Relaxed crystal structures

Sr2FeAuS4 (P4/mmm), relaxed in r2SCAN:
{"group": "P4/mmm", "cell": {"a": 6.822, "c": 3.942}, "sites": [["Sr", "2e", 0, 0.5, 0.5], ["Fe", "1a", 0, 0, 0], ["Au", "1c", 0.5, 0.5, 0], ["S", "4j", 0.2428, 0.2428, 0]]}

Sr2FeAuS4 (Pmc21), relaxed in r2SCAN:
{"group": "Pmc2_1", "cell": {"a": 3.979, "b": 13.845, "c": 6.962}, "sites": [["Sr", "2b", 0.5, 0.089, 0.321], ["Sr", "2b", 0.5, 0.3703, 0.6055], ["Fe", "2a", 0, 0.3938, 1.0788], ["Au", "2a", 0, 0.1535, 0.7594], ["S", "2a", 0, 0.0477, 0.0142], ["S", "2a", 0, 0.2389, 0.472], ["S", "2a", 0, 0.5041, 0.8354], ["S", "2b", 0.5, 0.3183, 1.0517]]}

Sr2FeAuS4 (P-1), relaxed in r2SCAN:
{"group": "P-1", "cell": {"a": 5.834, "b": 5.751, "c": 13.179, "alpha": 99.53, "beta": 88.02, "gamma": 87.16}, "sites": [["Sr", "2i", 0.9639, 0.3491, 0.2863], ["Sr", "2i", 0.4641, 0.8444, 0.271], ["Fe", "2i", 0.0005, 0.249, -0.0028], ["Au", "1h", 0.5, 0.5, 0.5], ["Au", "1b", 0, 0, 0.5], ["S", "2i", 0.2042, 0.0317, 0.0931], ["S", "2i", 0.7788, 0.5397, 0.0936], ["S", "2i", 0.4603, 0.3666, 0.3265], ["S", "2i", 0.9585, 0.8649, 0.3283]]}

Sr2FeAuS4 (P42/mmc), relaxed in r2SCAN:
{"group": "P4_2/mmc", "cell": {"a": 8.42, "c": 5.858}, "sites": [["Sr", "4j", 0.264, 0, 0], ["Fe", "2f", 0.5, 0.5, 0.25], ["Au", "2c", 0, 0.5, 0], ["S", "4k", 0.2932, 0.5, 0.5], ["S", "4l", 0.2272, 0, 0.5]]}

Sr2FeAuS4 (Pmc21), relaxed in r2SCAN:
{"group": "Pmc2_1", "cell": {"a": 11.594, "b": 5.994, "c": 5.986}, "sites": [["Sr", "4c", 0.2476, 0.749, 0.51], ["Fe", "2a", 0, 0.3326, 0.4323], ["Au", "2b", 0.5, 0.4997, 0.2967], ["S", "2a", 0, 0.3093, 0.0536], ["S", "4c", 0.1893, 0.2403, 0.5114], ["S", "2b", 0.5, 0.7981, 0.5475]]}

Sr2FeAuS4 (Pccm), relaxed in r2SCAN:
{"group": "Pccm", "cell": {"a": 5.977, "b": 12.071, "c": 5.89}, "sites": [["Sr", "4q", 0.2502, 0.3778, 0], ["Fe", "2e", 0, 0, 0.25], ["Au", "2d", 0.5, 0, 0], ["S", "4q", 0.1857, 0.1124, 0], ["S", "4q", 0.2503, 0.6257, 0]]}

Sr2FeAuS4 (Pmm2), relaxed in r2SCAN:
{"group": "Pmm2", "cell": {"a": 8.127, "b": 11.664, "c": 8.486}, "sites": [["Sr", "4i", 0.2502, 0.2488, 0.25], ["Sr", "4i", 0.2502, 0.2491, 0.7501], ["Fe", "1a", 0, 0, 0.0785], ["Fe", "1a", 0, 0, 0.5822], ["Fe", "1c", 0.5, 0, 0.0798], ["Fe", "1c", 0.5, 0, 0.5827], ["Au", "1b", 0, 0.5, 0.2805], ["Au", "1b", 0, 0.5, 0.7166], ["Au", "2f", 0.2947, 0.5, -0.0015], ["S", "2e", 0.2496, 0, 0.2129], ["S", "2e", 0.2494, 0, 0.7167], ["S", "2g", 0, 0.1902, -0.0014], ["S", "2g", 0, 0.1889, 0.4987], ["S", "2h", 0.5, 0.1893, -0.0015], ["S", "2h", 0.5, 0.1877, 0.4985], ["S", "2f", 0.2852, 0.5, 0.2729], ["S", "2f", 0.2852, 0.5, 0.724]]}

Sr2FeAuS4 (Cmc21), relaxed in r2SCAN:
{"group": "Cmc2_1", "cell": {"a": 11.534, "b": 12.161, "c": 5.97}, "sites": [["Sr", "8b", 0.2507, 0.1263, 0.51], ["Fe", "4a", 0, 0.9145, 0.4299], ["Au", "4a", 0, 0.5007, 0.1457], ["S", "4a", 0, 0.9064, 0.049], ["S", "8b", 0.1929, 0.873, 0.5122], ["S", "4a", 0, 0.6455, 0.3944]]}

Sr2FeAuS4 (Pmm2), relaxed in r2SCAN:
{"group": "Pmm2", "cell": {"a": 8.414, "b": 11.623, "c": 8.437}, "sites": [["Sr", "4i", 0.2496, 0.248, 0.25], ["Sr", "4i", 0.2504, 0.2479, 0.7501], ["Fe", "1a", 0, 0, 0.0798], ["Fe", "1a", 0, 0, 0.4198], ["Fe", "1c", 0.5, 0, 0.5803], ["Fe", "1c", 0.5, 0, 0.9203], ["Au", "1b", 0, 0.5, 0.2843], ["Au", "1b", 0, 0.5, 0.7175], ["Au", "2f", 0.2841, 0.5, 0.0008], ["S", "2e", 0.2076, 0, 0.2499], ["S", "2e", 0.2922, 0, 0.7505], ["S", "2g", 0, 0.1892, 0.9951], ["S", "2g", 0, 0.1889, 0.5052], ["S", "2h", 0.5, 0.189, 0.0052], ["S", "2h", 0.5, 0.1883, 0.4947], ["S", "2f", 0.2763, 0.5, 0.2764], ["S", "2f", 0.2763, 0.5, 0.7252]]}

Sr2FeAuS4 (Cmcm), relaxed in r2SCAN:
{"group": "Cmcm", "cell": {"a": 11.663, "b": 8.442, "c": 8.438}, "sites": [["Sr", "8d", 0.25, 0.25, 0], ["Fe", "4c", 0, 0.4111, 0.25], ["Au", "4a", 0, 0, 0], ["S", "8f", 0, 0.2693, 0.0173], ["S", "8g", 0.1925, 0.4974, 0.25]]}

Sr2FeAuS4 (Pm), relaxed in r2SCAN:
{"group": "Pm", "cell": {"a": 6.894, "b": 3.943, "c": 7.157, "beta": 98.83}, "sites": [["Sr", "1b", 0.348, 0.5, 0.198], ["Sr", "1b", 0.7955, 0.5, 0.8034], ["Fe", "1a", 0.3343, 0, 0.6448], ["Au", "1a", 0.8188, 0, 0.2672], ["S", "1a", 0.0389, 0, 0.055], ["S", "1a", 0.6, 0, 0.4848], ["S", "1a", 0.503, 0, 0.9348], ["S", "1b", 0.1685, 0.5, 0.5826]]}

Sr2AuGaS4 (P42/mmc), no spin, relaxed in r2SCAN:
{"group": "P4_2/mmc", "cell": {"a": 8.4, "c": 5.999}, "sites": [["Sr", "4j", 0.263, 0, 0], ["Ga", "2f", 0.5, 0.5, 0.25], ["Au", "2c", 0, 0.5, 0], ["S", "4k", 0.2934, 0.5, 0.5], ["S", "4l", 0.2272, 0, 0.5]]}

Sr2AuGaS4 (Pmm2), no spin, relaxed in r2SCAN:
{"group": "Pmm2", "cell": {"a": 8.51, "b": 11.578, "c": 8.557}, "sites": [["Sr", "4i", 0.2498, 0.2464, 0.25], ["Sr", "4i", 0.2498, 0.2461, 0.7506], ["Ga", "1a", 0, 0, 0.0747], ["Ga", "1a", 0, 0, 0.4266], ["Ga", "1c", 0.5, 0, 0.5741], ["Ga", "1c", 0.5, 0, 0.9263], ["Au", "1b", 0, 0.5, 0.2826], ["Au", "1b", 0, 0.5, 0.7258], ["Au", "2f", 0.2804, 0.5, 0.0042], ["S", "2e", 0.2093, 0, 0.2506], ["S", "2e", 0.2907, 0, 0.7505], ["S", "2g", 0, 0.1889, 0.9923], ["S", "2g", 0, 0.1889, 0.5087], ["S", "2h", 0.5, 0.1889, 0.0085], ["S", "2h", 0.5, 0.1884, 0.4919], ["S", "2f", 0.2733, 0.5, 0.2761], ["S", "2f", 0.2733, 0.5, 0.7324]]}

Sr2FeAuS4 (Pmc21), relaxed in r2SCAN:
{"group": "Pmc2_1", "cell": {"a": 11.623, "b": 11.908, "c": 11.924}, "sites": [["Sr", "4c", 0.248, -0.0007, 0], ["Sr", "4c", 0.248, 0.7506, 0.2497], ["Sr", "4c", 0.2479, 0.4994, 0.0002], ["Sr", "4c", 0.2478, 0.2506, 0.2497], ["Fe", "2a", 0, 0.7892, 0.04], ["Fe", "2a", 0, 0.96, 0.209], ["Fe", "2a", 0, 0.2896, 0.0403], ["Fe", "2a", 0, 0.4604, 0.2095], ["Au", "2b", 0.5, 0.892, 0.142], ["Au", "2b", 0.5, 0.6081, 0.1423], ["Au", "2b", 0.5, 0.8916, 0.8583], ["Au", "2b", 0.5, 0.6077, 0.8587], ["S", "2a", 0, 0.978, 0.0206], ["S", "2a", 0, 0.7713, 0.2287], ["S", "2a", 0, 0.4785, 0.0211], ["S", "2a", 0, 0.2716, 0.2291], ["S", "4c", 0.1892, 0.7469, 0.9974], ["S", "4c", 0.1887, 0.003, 0.2524], ["S", "4c", 0.1882, 0.2467, 0.9973], ["S", "4c", 0.1888, 0.5031, 0.2526], ["S", "2b", 0.5, 0.026, -0.0001], ["S", "2b", 0.5, 0.4737, 0.0007], ["S", "2b", 0.5, 0.7502, 0.2761], ["S", "2b", 0.5, 0.7495, 0.7245]]}

Sr2FeAuS4 (C2/c), relaxed in r2SCAN:
{"group": "C2/c", "cell": {"a": 14.566, "b": 7.828, "c": 14.735, "beta": 109.63}, "sites": [["Sr", "8f", 0.0373, 0.2284, 0.4711], ["Sr", "8f", 0.2287, 0.2796, 0.7703], ["Fe", "8f", 0.1934, 0.4006, 0.989], ["Au", "4e", 0, 0.4235, 0.25], ["Au", "4e", 0, 0.9916, 0.25], ["S", "8f", 0.1007, 0.0137, 0.6561], ["S", "8f", 0.1307, 0.4823, 0.1017], ["S", "8f", 0.1465, 0.1347, 0.9403], ["S", "8f", 0.1569, 0.4103, 0.3624]]}

Sr2AuGaS4 (C2/c), no spin, relaxed in r2SCAN:
{"group": "C2/c", "cell": {"a": 14.701, "b": 7.861, "c": 14.729, "beta": 109.25}, "sites": [["Sr", "8f", 0.0364, 0.2211, 0.471], ["Sr", "8f", 0.2272, 0.2739, 0.7721], ["Ga", "8f", 0.1893, 0.4128, 0.9892], ["Au", "4e", 0, 0.4191, 0.25], ["Au", "4e", 0, 1.0064, 0.25], ["S", "8f", 0.1028, 0.0073, 0.658], ["S", "8f", 0.1258, 0.4885, 0.1022], ["S", "8f", 0.1491, 0.1361, 0.938], ["S", "8f", 0.1558, 0.4032, 0.3613]]}

Sr2AuGaS4 (C2/m), no spin, relaxed in r2SCAN:
{"group": "C2/m", "cell": {"a": 11.009, "b": 9.397, "c": 7.843, "beta": 91.11}, "sites": [["Sr", "4g", 0, 0.2457, 0], ["Sr", "4i", 0.3087, 0, 0.5832], ["Ga", "4i", 0.2341, 0, 0.1697], ["Au", "4h", 0, 0.1614, 0.5], ["S", "4i", 0.165, 0, 0.9025], ["S", "4i", 0.4364, 0, 0.2278], ["S", "8j", 0.1591, 0.193, 0.3158]]}
